Trigonal Lu2CuAl3 from first principles

Lu2CuAl3 was built from Y2CuAl3 (P3m1; itself a constructed crystal) by replacing Y by Lu.

Method
PBEsol: plane-wave DFT, gave the structure
HSE06: hybrid DFT, relaxed for itself

Computing times, on virtual CPUs of a shared Intel Xeon server
Method | k-points | One run
PBEsol | 10×10×5 | 52 s on 1 CPU
r2SCAN | 10×10×5 | 63 s on 1 CPU
HSEsol | 8×8×4 | 2.4 min on 4 CPUs
HSE06 | 8×8×4 | 90 s on 4 CPUs
One run is the wall time to compute the 6-atom cell from scratch, at fixed geometry with those k-points, plus any analysis of its bands, orbitals and charges, which differs between methods.

The plasma energy is the unscreened one, from the bands' slopes on the Fermi surface, which was sampled on a fine grid of its own, and not on the k-mesh. It is not the plasmon's energy, which is shifted by transitions between bands. Among metals that have been measured, Drude fits to optical data mostly come within 10% of such values for simple and noble metals. They are up to about 40% lower for transition metals and their compounds, and lower still for strongly correlated ones. The mean over directions is a root mean square, and can be far from the value in any one direction: here the values in the basal plane and along c differ by a factor of up to 1.5. The resistivity is only the part that phonons cause in a perfect, ordered crystal, by the Boltzmann equation with harmonic phonons and no thermal expansion. In tests, half of 74 compounds measured 1.1 to 2 times r2SCAN's value, or 1.2 to 2.1 times PBEsol's, in part from their defects. A quarter measured more, carbides often several times as much, and a few about a third less than was computed. The mean over directions is the inverse of the mean conductivity, and is near a polycrystal's value. HSE06 tends to make a metal's bands too wide and its moments too large, so a GGA is often nearer to measurement.

Structure
{"space_group": "P3m1 (No. 156)", "abc_angstrom": [4.388, 4.388, 6.773], "angles": [90, 90, 120], "sites": [["Al", "1b", 0.3333, 0.6667, 0.7787], ["Al", "1c", 0.6667, 0.3333, 0.2522], ["Al", "1c", 0.6667, 0.3333, 0.7055], ["Cu", "1b", 0.3333, 0.6667, 0.1972], ["Lu", "1a", 0, 0, 0.0021], ["Lu", "1a", 0, 0, 0.4788]]}

Stability
At 0 K, PBEsol finds no imaginary vibration in a supercell of 192 atoms, though the machine-learned potential MACE-MPA-0 finds a vibration that is very soft or unstable.

Properties
Method | Formation energy (eV/atom) | Volume per atom (Å³) | Resistivity from phonons at 300 K (mean over directions), in μΩ cm | Drude plasma energy (mean over directions), in eV
PBEsol | −0.410 | 18.82 | 30.4 | 3.37
HSE06 | −0.465 | 19.71 | n/a | n/a

It has no band gap in PBEsol. It has none in HSEsol or HSE06 either.